Relaxed point defects in LaTiO2N (I212121)

Each is one defect in a periodic cell, named by the atoms that it adds and removes. Nearby atoms may have rearranged, and its site needn't be the most stable one. Unless it was free, the lattice is the bulk crystal's, which may come from another functional.

La in place of one Ti atom (La13N12O24Ti11, charge -1), loosely relaxed in r2SCAN:
60
Lattice="0 -5.6289 7.7782 0 5.6289 7.7782 -8.421 2.8145 3.8891" pbc="T T T"
Ti -1.529 0 1.944
O -0.062 -1.432 2.24
O -4.478 2.194 3.69
O -1.471 0.438 3.913
O -2.761 -1.452 5.523
La -4.034 2.82 5.848
Ti -1.276 -0.006 5.856
N -5.723 1.314 6.337
O -2.708 1.12 6.491
La -1.396 -2.852 7.752
O -4.194 -2.475 7.771
O -7.124 -0.46 7.798
O -1.207 -0.492 7.827
La -7.026 2.762 7.807
O -7.033 5.199 7.762
O -1.475 5.183 7.753
La -4.296 -0.068 7.878
La -1.217 2.757 7.914
O -4.513 3.445 7.991
N -2.806 -4.222 9.441
O -0.054 -4.214 9.429
N -8.409 1.402 9.4
N -2.799 1.42 9.434
O -5.604 1.378 9.475
Ti -4.105 -2.839 9.72
Ti -7.16 -0.001 9.722
Ti -1.507 0.001 9.722
Ti -4.107 2.843 9.73
Ti -7.102 5.627 9.724
N -8.411 -1.406 10.043
O -5.605 -1.385 9.978
N -2.803 -1.416 10.001
N -8.413 4.229 9.97
N -2.811 4.223 10.002
O -5.649 4.248 10.219
La -1.225 -2.757 11.536
La -7.016 -2.763 11.636
La -4.292 0.064 11.569
O -7.135 0.455 11.649
O -1.209 0.493 11.615
O -4.189 2.469 11.676
La -7.031 2.839 11.694
La -1.398 2.85 11.695
La -4.209 5.466 11.671
O -7.04 6.06 11.688
O -2.696 -1.136 12.934
N -5.719 -1.308 13.104
O -8.405 4.193 13.244
N -5.598 4.219 13.389
Ti -6.906 -0.018 13.578
Ti -1.278 0.002 13.593
Ti -4.316 2.814 13.613
Ti -6.904 5.646 13.646
N -5.607 1.413 13.834
O -2.769 1.438 13.926
O -8.413 1.425 13.98
La -7.038 2.787 15.53
La -4.22 0.17 15.563
O -5.65 1.385 17.023
N -8.415 1.395 17.255

Ti in place of one O atom (La12N12O23Ti13, charge +2), loosely relaxed in r2SCAN:
60
Lattice="0 -5.6289 7.7782 0 5.6289 7.7782 -8.421 2.8145 3.8891" pbc="T T T"
N -2.947 1.326 1.938
Ti -1.55 -0.099 1.998
La -4.136 -0.034 3.924
O -1.199 0.362 3.895
La -1.4 2.836 3.949
La -7.083 2.858 3.948
O -4.369 2.419 3.964
O -2.718 -1.493 5.559
Ti -1.172 -0.033 5.878
Ti -4.311 2.807 5.88
O -8.302 1.614 5.967
O -2.766 1.331 6.09
N -0.107 -4.026 6.166
N -5.57 1.411 6.219
N -0.004 1.469 6.179
O -7.221 -0.405 7.675
La -4.066 0.004 7.67
O -4.374 -2.494 7.797
O -1.219 -0.677 7.788
La -6.939 2.811 7.821
La -1.408 2.84 7.767
O -4.06 3.214 7.786
O -7.095 5.269 7.807
O -1.554 5.397 7.812
La -2.141 -3.104 7.862
La -4.34 5.561 7.88
O -5.422 1.337 9.244
N -2.714 1.366 9.404
Ti -6.769 -0.007 9.503
N -8.128 1.511 9.539
Ti -1.462 -0.094 9.718
Ti -4.014 2.704 9.716
Ti -7.124 5.688 9.773
Ti -4.251 -2.832 9.899
O -5.547 4.253 9.92
N -2.848 -1.451 9.97
N -2.707 4.154 10.059
O -5.664 -1.414 10.16
Ti -8.311 0.44 11.227
O -4.228 2.429 11.614
O -1.408 0.405 11.683
La -1.294 2.819 11.736
La -6.894 3.059 11.668
O -6.858 6.025 11.663
La -4.098 -0.019 11.806
O -8.355 -0.928 12.819
O -8.401 4.257 13.201
O -2.748 -1.494 13.262
N -5.549 4.303 13.373
N -5.633 -1.388 13.46
Ti -4.386 2.805 13.545
Ti -1.283 0.059 13.634
Ti -6.885 5.684 13.592
Ti -6.918 0.026 13.715
N -5.717 1.474 13.712
O -3.025 1.248 13.825
O -8.419 1.453 14.081
La -7.026 2.771 15.523
O -5.663 1.435 17.139
N -8.393 1.499 17.374

Ti in place of one O atom (La12N12O23Ti13, charge +4), loosely relaxed in r2SCAN:
60
Lattice="0 -5.6289 7.7782 0 5.6289 7.7782 -8.421 2.8145 3.8891" pbc="T T T"
Ti -1.476 -0.081 1.923
La -4.102 -0.054 3.943
O -1.185 0.063 3.912
O -4.232 2.452 3.907
La -7.015 2.639 3.859
La -1.564 2.803 3.987
O -2.747 -1.574 5.619
Ti -4.392 2.905 5.786
Ti -1.206 0.015 5.891
O -8.223 1.674 5.873
O -2.693 1.309 5.992
N -5.535 1.33 6.083
O -7.451 -0.239 7.628
La -1.73 -2.817 7.651
La -4.068 0.034 7.702
La -6.935 2.832 7.697
La -1.453 2.783 7.739
O -4.139 3.168 7.726
O -4.385 -2.648 7.777
O -1.573 -0.267 7.802
O -1.424 5.321 7.759
O -6.594 5.314 7.919
La -4.105 5.568 7.898
O -5.633 1.472 9.169
Ti -7.053 0.039 9.411
O -0.079 1.436 9.359
N -2.845 -4.279 9.627
N -2.848 1.387 9.583
Ti -1.494 -0.031 9.713
Ti -4.134 2.761 9.677
Ti -7.091 5.711 9.731
Ti -4.106 -2.884 9.761
N -8.34 4.173 9.818
N -2.692 4.175 9.827
N -2.828 -1.443 9.905
N -8.315 -1.439 9.975
O -5.428 4.377 10.055
O -0.034 -1.391 10.332
N -8.123 1.264 10.412
O -5.726 -0.94 10.451
La -1.522 2.815 11.543
O -4.131 2.606 11.628
La -6.953 3.154 11.627
Ti -7.043 -0.049 11.693
O -1.414 0.415 11.707
O -7.01 5.847 11.658
La -3.94 0.04 11.779
O -8.379 -0.947 12.913
N -5.946 1.286 12.998
O -2.805 -1.476 13.336
N -5.782 -1.467 13.351
N -0.057 -1.468 13.372
Ti -4.392 2.795 13.542
N -5.618 4.208 13.516
Ti -6.898 5.696 13.583
Ti -1.257 0.031 13.651
O -2.986 1.272 13.882
Ti -7.055 0.063 13.958
La -7.135 2.872 15.583
O -5.807 1.691 17.389

Ti in place of one O atom (La12N12O23Ti13, charge +3, atomic moments summing to 0.9 μB), loosely relaxed in r2SCAN:
60
Lattice="0 -5.6289 7.7782 0 5.6289 7.7782 -8.421 2.8145 3.8891" pbc="T T T"
Ti -1.551 -0.105 2.003
N -2.939 1.324 1.955
La -4.144 -0.034 3.917
O -1.186 0.355 3.906
La -1.409 2.846 3.938
O -4.363 2.434 3.966
O -2.727 -1.499 5.573
Ti -1.176 0.005 5.859
Ti -4.314 2.809 5.881
O -8.292 1.627 5.969
O -2.745 1.317 6.103
N -0.126 -3.982 6.185
N -5.559 1.4 6.211
N -0.006 1.479 6.177
La -4.041 -0.019 7.649
O -7.206 -0.409 7.686
O -4.391 -2.517 7.787
O -1.196 -0.697 7.788
La -6.93 2.811 7.815
La -1.404 2.843 7.774
O -4.067 3.203 7.789
O -7.088 5.274 7.815
O -1.545 5.414 7.82
La -2.172 -3.141 7.851
La -4.339 5.547 7.893
O -5.435 1.318 9.248
N -2.721 1.357 9.402
Ti -6.748 -0.007 9.478
N -8.132 1.508 9.553
Ti -1.456 -0.093 9.715
Ti -4.001 2.701 9.716
Ti -7.118 5.701 9.777
Ti -4.247 -2.833 9.903
O -5.554 4.248 9.917
N -2.852 -1.45 9.958
O -5.686 -1.421 10.13
N -2.708 4.15 10.053
O -0.001 -1.361 10.207
Ti -8.318 0.467 11.221
O -4.229 2.432 11.612
La -7.098 -2.761 11.727
O -1.411 0.404 11.687
La -6.893 3.07 11.657
O -6.863 6.021 11.666
La -4.093 -0.019 11.805
La -1.296 2.824 11.751
O -8.344 -0.879 12.797
O -8.404 4.254 13.211
O -2.738 -1.492 13.279
N -5.557 4.3 13.372
N -5.641 -1.399 13.472
Ti -4.392 2.803 13.536
Ti -1.292 0.056 13.629
Ti -6.882 5.685 13.587
Ti -6.923 0.02 13.74
N -5.73 1.463 13.677
O -3.035 1.236 13.815
La -7.017 2.765 15.52
O -5.655 1.423 17.156
N -8.386 1.52 17.384

Ti in place of one O atom (La12N12O23Ti13, charge +5, atomic moments summing to 1 μB), loosely relaxed in r2SCAN:
60
Lattice="0 -5.6289 7.7782 0 5.6289 7.7782 -8.421 2.8145 3.8891" pbc="T T T"
Ti -1.475 -0.094 1.936
La -4.122 -0.03 3.923
O -1.174 0.03 3.917
O -4.233 2.488 3.909
La -7.018 2.649 3.86
La -1.569 2.813 3.986
O -2.76 -1.574 5.627
O -8.216 1.685 5.84
Ti -4.392 2.901 5.794
Ti -1.227 0.049 5.886
O -2.69 1.317 5.977
N -5.524 1.329 6.073
O -7.475 -0.176 7.612
La -1.734 -2.824 7.655
La -4.069 0.038 7.715
La -6.936 2.8 7.72
O -4.136 3.159 7.725
O -4.384 -2.664 7.775
O -1.552 -0.274 7.79
La -1.451 2.793 7.757
O -1.422 5.355 7.76
O -6.571 5.351 7.94
La -4.078 5.562 7.898
O -5.627 1.447 9.148
Ti -7.099 -0.008 9.376
O -0.069 1.429 9.373
N -2.83 -4.273 9.645
N -2.837 1.392 9.586
Ti -1.492 -0.038 9.71
Ti -4.153 2.746 9.668
Ti -7.088 5.718 9.746
Ti -4.1 -2.889 9.755
N -8.337 4.17 9.814
N -2.701 4.174 9.82
N -8.311 -1.445 9.926
N -2.841 -1.432 9.889
O -5.434 4.369 10.047
O -0.036 -1.428 10.353
N -8.072 1.22 10.447
O -5.767 -0.903 10.481
La -1.546 2.796 11.529
O -4.156 2.599 11.629
La -6.951 3.161 11.631
Ti -7.031 -0.016 11.703
O -1.415 0.392 11.703
O -7 5.843 11.658
La -3.927 0.044 11.776
O -8.34 -0.913 12.872
N -5.999 1.248 12.981
N -5.796 -1.466 13.384
O -2.805 -1.463 13.356
N -0.061 -1.471 13.386
Ti -4.346 2.84 13.542
N -5.619 4.208 13.53
Ti -1.273 0.009 13.643
Ti -6.895 5.704 13.573
O -2.992 1.279 13.863
Ti -7.026 0.025 14.002
La -7.136 2.851 15.557
O -5.81 1.7 17.412

Ti in place of one N atom (La12N11O24Ti13, charge +1), loosely relaxed in r2SCAN:
60
Lattice="0 -5.6289 7.7782 0 5.6289 7.7782 -8.421 2.8145 3.8891" pbc="T T T"
Ti -1.5 0.087 2.003
O -0.06 -1.444 2.138
O -4.206 2.441 3.853
O -1.28 0.472 3.963
O -2.819 -1.479 5.41
Ti -4.187 2.846 5.738
N -5.438 1.28 5.947
Ti -1.631 0.021 5.97
N -0.096 -4.071 6.117
O -2.706 1.543 6.204
La -6.666 2.525 7.33
O -7.152 -0.279 7.736
La -1.418 -2.844 7.836
O -4.107 -2.446 7.764
O -1.6 -0.385 7.838
La -4.179 -0.017 7.832
O -4.151 3.171 7.78
O -7.31 5.116 7.828
O -1.513 5.3 7.768
La -1.388 2.891 7.855
Ti -7.962 3.561 9.063
O -5.467 1.198 9.367
N -2.717 -4.126 9.537
N -2.744 1.533 9.589
N -8.263 1.668 9.612
Ti -4.105 -2.77 9.712
Ti -7.143 0.113 9.743
Ti -4.154 2.846 9.728
Ti -1.544 0.071 9.755
Ti -7.073 5.866 9.75
O -5.753 -1.583 9.857
O -0.044 -1.429 9.915
O -6.028 3.945 9.915
N -2.909 -1.3 10.039
N -2.948 4.33 10.04
La -7.054 -2.676 11.625
La -1.434 -2.651 11.629
La -1.381 2.905 11.632
La -4.34 5.637 11.632
La -4.301 0.005 11.655
O -6.864 0.277 11.697
O -1.262 0.422 11.667
O -4.403 2.421 11.667
O -6.972 6.022 11.651
La -7.061 2.72 11.849
O -8.387 -1.458 13.212
O -2.791 -1.354 13.232
O -8.406 4.219 13.22
N -5.639 4.177 13.426
N -5.581 -1.452 13.46
Ti -1.321 0.122 13.606
Ti -4.322 2.778 13.603
Ti -6.925 5.545 13.569
Ti -6.925 -0.032 13.704
O -2.862 1.388 13.843
N -5.657 1.377 14.001
La -4.099 0.004 15.509
La -6.982 2.897 15.59
O -5.449 1.224 17.146
N -8.356 1.551 17.316

Ti in place of one N atom (La12N11O24Ti13, charge +5), loosely relaxed in r2SCAN:
60
Lattice="0 -5.6289 7.7782 0 5.6289 7.7782 -8.421 2.8145 3.8891" pbc="T T T"
Ti -1.556 0.02 2.001
O -4.434 2.611 3.837
O -1.009 0.394 4.034
O -2.816 -1.399 5.4
Ti -4.206 2.82 5.786
N -5.585 4.185 5.83
Ti -1.636 -0.085 5.878
O -2.627 1.513 5.92
N -5.425 1.282 5.959
N -0.108 -4.016 6.066
La -6.933 2.447 7.082
O -3.934 -2.533 7.744
O -7.283 -0.127 7.711
O -1.678 -0.3 7.76
La -4.261 -0.035 7.84
La -1.435 2.919 7.846
O -4.024 3.129 7.776
O -1.607 5.425 7.766
La -1.384 -2.845 7.917
O -7.312 5.072 7.969
Ti -7.572 3.524 9.215
O -5.539 1.341 9.302
O -5.745 -1.45 9.623
N -2.721 -4.113 9.739
Ti -4.073 -2.758 9.718
Ti -1.548 0.019 9.741
Ti -7.123 0.132 9.7
N -2.754 1.52 9.681
Ti -4.157 2.765 9.725
O -0.082 -1.537 9.786
N -8.212 1.818 9.811
O -0.181 4.097 9.765
Ti -7.008 5.998 9.774
N -2.89 -1.299 10.038
N -2.97 4.345 10.023
O -6.06 4.097 10.107
La -6.989 -2.573 11.537
O -1.174 0.344 11.627
La -1.456 2.805 11.583
La -4.356 5.669 11.644
La -1.426 -2.729 11.668
La -4.221 0 11.719
O -6.795 0.145 11.675
O -4.453 2.475 11.683
O -6.923 6.087 11.651
La -6.997 2.573 12.034
O -2.78 -1.379 13.245
O -8.391 4.17 13.201
O -8.329 -1.531 13.274
Ti -6.97 5.463 13.509
Ti -1.339 0.125 13.606
O -2.897 1.349 13.625
N -5.645 4.177 13.552
Ti -6.929 -0.1 13.728
Ti -4.322 2.723 13.654
N -5.697 1.388 13.996
La -4.117 -0.036 15.5
La -7.042 2.97 15.609
O -5.512 1.344 17.108
N -8.386 1.542 17.366

Ti in place of one N atom (La12N11O24Ti13, charge -1), loosely relaxed in r2SCAN:
60
Lattice="0 -5.6289 7.7782 0 5.6289 7.7782 -8.421 2.8145 3.8891" pbc="T T T"
Ti -1.505 0.074 1.997
O -0.088 -1.469 2.168
O -4.208 2.43 3.847
O -1.247 0.467 3.954
O -2.906 -1.395 5.404
Ti -4.193 2.822 5.732
Ti -1.571 0.038 5.944
N -5.419 1.263 5.965
N -0.061 -4.094 6.164
O -2.686 1.593 6.213
La -6.707 2.532 7.287
La -1.395 -2.821 7.813
O -4.092 -2.426 7.758
O -1.604 -0.364 7.842
O -7.178 -0.302 7.753
La -4.157 0.004 7.799
O -4.149 3.21 7.78
O -7.274 5.132 7.824
O -1.522 5.282 7.774
La -1.381 2.878 7.862
Ti -7.897 3.551 9.079
O -5.497 1.251 9.32
O -0.014 1.408 9.313
N -2.712 -4.136 9.531
N -2.782 1.511 9.592
Ti -4.089 -2.792 9.698
Ti -7.148 0.118 9.726
N -8.382 1.576 9.656
Ti -4.161 2.841 9.714
Ti -1.548 0.062 9.759
Ti -7.086 5.814 9.757
O -5.723 -1.554 9.863
O -0.041 -1.442 9.913
O -5.971 3.989 10.013
N -2.889 -1.312 10.051
N -2.942 4.323 10.056
La -7.038 -2.679 11.585
La -1.425 -2.677 11.643
La -4.285 -0.005 11.627
La -4.373 5.601 11.621
O -6.819 0.302 11.692
O -1.234 0.449 11.664
O -4.399 2.415 11.676
La -1.407 2.918 11.683
O -6.997 6.046 11.673
La -7.078 2.718 11.854
O -8.377 -1.471 13.203
O -2.822 -1.312 13.216
N -5.592 -1.47 13.439
N -5.688 4.149 13.434
Ti -1.306 0.1 13.6
Ti -4.311 2.783 13.601
Ti -6.945 5.521 13.571
Ti -6.905 -0.043 13.694
O -2.817 1.448 13.839
N -5.645 1.366 14.017
La -4.094 0.026 15.496
La -6.977 2.867 15.599
O -5.466 1.263 17.131
N -8.387 1.529 17.297

Ti in place of one N atom (La12N11O24Ti13, charge +2, atomic moments summing to 0.8 μB), loosely relaxed in r2SCAN:
60
Lattice="0 -5.6289 7.7782 0 5.6289 7.7782 -8.421 2.8145 3.8891" pbc="T T T"
Ti -1.502 0.075 2.015
O -0.068 -1.456 2.133
O -4.238 2.46 3.855
O -1.227 0.496 3.979
O -2.809 -1.461 5.38
Ti -4.185 2.842 5.74
N -5.47 1.294 5.943
Ti -1.63 -0.015 5.968
N -0.1 -4.06 6.102
O -2.735 1.503 6.185
La -6.692 2.497 7.346
O -7.153 -0.255 7.735
O -4.08 -2.455 7.757
O -1.592 -0.379 7.829
La -4.183 -0.017 7.822
La -1.384 2.893 7.843
O -4.17 3.157 7.779
O -7.306 5.136 7.837
O -1.516 5.322 7.775
La -1.4 -2.847 7.863
Ti -7.941 3.615 9.09
O -5.465 1.199 9.366
N -2.714 -4.127 9.568
N -2.74 1.538 9.591
N -8.246 1.687 9.639
Ti -4.1 -2.767 9.704
Ti -7.14 0.123 9.734
Ti -4.16 2.838 9.727
O -5.754 -1.585 9.836
Ti -1.544 0.075 9.752
Ti -7.06 5.88 9.761
O -0.052 -1.449 9.899
O -6.023 3.968 9.941
N -2.915 -1.298 10.033
N -2.948 4.327 10.019
La -7.048 -2.671 11.62
La -1.434 -2.64 11.624
La -1.393 2.884 11.62
La -4.334 5.634 11.63
La -4.289 0.015 11.657
O -6.855 0.257 11.691
O -1.259 0.401 11.658
O -4.413 2.433 11.667
O -6.981 6.029 11.651
La -7.052 2.698 11.857
O -8.381 -1.467 13.223
O -2.79 -1.374 13.247
O -8.402 4.201 13.228
N -5.632 4.182 13.443
N -5.585 -1.447 13.479
Ti -1.312 0.124 13.611
Ti -4.314 2.768 13.61
Ti -6.93 5.524 13.553
Ti -6.929 -0.041 13.711
O -2.87 1.378 13.818
N -5.667 1.397 13.971
La -4.109 -0.006 15.513
La -6.995 2.901 15.59
O -5.46 1.234 17.132
N -8.359 1.551 17.317

Ti in place of one La atom (La11N12O24Ti13, charge +1), loosely relaxed in r2SCAN:
60
Lattice="0 -5.6289 7.7782 0 5.6289 7.7782 -8.421 2.8145 3.8891" pbc="T T T"
Ti -1.494 0.016 1.919
O -0.054 -1.5 2.326
O -1.347 0.419 3.86
O -4.027 2.36 3.916
O -2.859 -1.347 5.519
N -0.029 -1.426 5.573
Ti -1.3 0.101 5.83
Ti -4.367 2.805 5.77
N -5.578 1.358 6.132
O -2.763 1.476 6.19
La -4.137 0.063 7.738
La -7.037 2.793 7.702
La -1.445 -2.789 7.767
O -4.26 -2.397 7.815
O -7.062 -0.446 7.793
O -1.432 -0.379 7.77
La -1.35 2.799 7.808
O -4.313 3.232 7.759
O -6.997 5.18 7.761
O -1.569 5.184 7.757
O -5.614 1.324 9.401
N -2.743 -4.185 9.451
N -2.791 1.44 9.491
Ti -7.13 0.126 9.601
Ti -1.501 0.07 9.732
Ti -4.129 2.886 9.692
Ti -4.087 -2.798 9.762
Ti -7.089 5.701 9.769
O -0.002 -1.485 10.022
N -2.845 -1.368 9.979
N -8.407 4.213 9.976
N -2.854 4.255 9.971
O -5.647 4.158 10.092
N -8.315 -1.471 10.166
O -5.678 -1.545 10.253
La -4.27 5.612 11.627
La -1.473 -2.747 11.713
Ti -7.003 -1.732 11.671
La -4.145 0.021 11.689
O -7.017 0.258 11.669
O -1.327 0.419 11.685
O -4.221 2.438 11.674
La -7.025 2.89 11.671
La -1.488 2.87 11.669
O -7.021 5.974 11.669
O -8.347 -1.552 13.076
N -5.708 -1.47 13.161
O -8.405 4.164 13.244
N -0.032 -1.457 13.313
O -2.866 -1.327 13.281
N -5.646 4.208 13.369
Ti -4.313 2.909 13.601
Ti -6.942 5.698 13.567
Ti -1.239 -0.006 13.682
Ti -6.909 0.128 13.737
N -5.585 1.384 13.887
O -2.731 1.494 13.908
La -4.115 0.051 15.531
La -6.988 2.799 15.643
O -5.551 1.296 17.136

O in place of one N atom (La26N25O53Ti26, charge +1), relaxed in r2SCAN:
130
Lattice="2.807 -2.8145 11.6674 -8.421 -8.4434 3.8891 11.228 -5.6289 0" pbc="T T T"
O -0.003 -4.217 1.604
O 5.614 -4.225 1.596
N 2.806 -4.225 1.666
Ti 4.105 -5.633 1.935
Ti 1.516 -2.817 1.944
Ti 7.133 -8.441 1.954
Ti 9.729 -5.626 1.953
N 2.809 -7.041 2.218
N 8.431 -7.032 2.25
O 0.004 -7.033 2.283
O 5.616 -7.036 2.286
O 0.008 -1.405 2.284
La 1.403 -11.298 3.888
O -1.397 -10.842 3.886
O 4.223 -10.842 3.897
O -4.211 -8.855 3.889
O 1.399 -8.853 3.887
O 7.026 -8.858 3.902
La -7.017 -8.406 3.889
La -1.401 -8.395 3.891
La 4.209 -8.403 3.886
La 9.841 -8.419 3.877
La -4.216 -5.672 3.881
La 1.409 -5.669 3.883
La 6.993 -5.66 3.866
O -1.396 -5.214 3.891
O 4.219 -5.214 3.885
O 1.392 -3.224 3.891
La 4.223 -2.774 3.886
O 2.806 -12.66 5.471
O -2.815 -7.019 5.496
O 2.808 -7.034 5.492
O 8.446 -6.983 5.497
N 0.003 -12.666 5.575
N -5.621 -7.039 5.573
N 0.001 -7.03 5.56
N 5.616 -7.04 5.557
N 11.239 -7.009 5.566
Ti -1.297 -11.255 5.831
Ti 4.306 -11.273 5.836
Ti -4.311 -8.452 5.829
Ti 6.893 -8.472 5.843
Ti 1.299 -8.442 5.829
Ti 9.897 -5.7 5.814
Ti -1.292 -5.629 5.832
Ti 4.329 -5.628 5.83
Ti 1.319 -2.83 5.84
N -5.607 -9.854 6.112
N 5.614 -9.857 6.136
N 0.003 -9.849 6.111
N 0.009 -4.213 6.115
N 5.633 -4.227 6.113
O -2.801 -9.845 6.165
O 2.81 -9.842 6.171
O 8.435 -9.825 6.183
O 2.813 -4.213 6.175
La 4.23 -14.124 7.769
O 1.476 -13.63 7.797
O -1.418 -11.665 7.775
O 4.14 -11.699 7.794
La 1.393 -11.205 7.766
La 7.055 -11.231 7.758
La -1.408 -8.483 7.778
La 4.195 -8.46 7.763
La 9.84 -8.491 7.796
O -4.197 -8.034 7.777
O 1.42 -8.03 7.778
O 7.01 -8.022 7.782
O -1.413 -6.04 7.779
O 4.203 -6.038 7.777
O 9.842 -6.027 7.772
La 1.41 -5.589 7.778
La 7.027 -5.581 7.769
O 1.408 -2.393 7.78
O -5.607 -9.864 9.376
O 5.585 -9.896 9.37
N 8.414 -9.854 9.444
O -0.006 -9.835 9.372
O 0.001 -4.223 9.38
O 5.621 -4.234 9.38
N -2.808 -9.851 9.454
N 2.796 -9.88 9.455
N 2.806 -4.227 9.451
Ti -1.498 -11.249 9.723
Ti 4.15 -11.183 9.702
Ti -4.108 -8.446 9.724
Ti 1.497 -8.425 9.727
Ti 7.14 -8.42 9.723
Ti 12.743 -8.441 9.728
Ti -1.515 -5.624 9.726
Ti 4.108 -5.626 9.722
N -2.814 -7.031 10.007
N 2.808 -7.047 9.998
N 8.426 -7.04 9.998
O 2.814 -12.667 10.063
O 5.575 -12.696 10.053
O 0.049 -12.625 10.055
O 5.608 -7.055 10.067
O 0.003 -7.04 10.063
O 11.228 -7.038 10.064
La 4.214 -14.028 11.674
La -4.197 -11.297 11.672
La 1.411 -11.301 11.666
La 7.02 -11.306 11.67
O 4.199 -10.859 11.658
O -1.397 -10.842 11.669
O 9.838 -10.841 11.674
O -4.217 -8.856 11.671
O 1.402 -8.862 11.666
O 7.006 -8.868 11.659
O 12.621 -8.86 11.675
La -1.408 -8.4 11.671
La 4.202 -8.396 11.685
La 9.837 -8.403 11.672
La 1.405 -5.669 11.672
La 7.015 -5.67 11.663
O 4.217 -5.218 11.666
N 0.004 -12.667 13.333
O 2.806 -12.667 13.271
N 5.612 -12.669 13.338
O 8.422 -12.662 13.276
N 0.001 -7.037 13.34
Ti 1.307 -14.062 13.612
Ti 6.912 -14.073 13.616
Ti -1.291 -11.257 13.61
Ti 4.319 -11.258 13.612
Ti 1.299 -8.444 13.611
N 5.616 -15.481 13.896
N 0.004 -9.853 13.892
O -2.807 -9.854 13.952
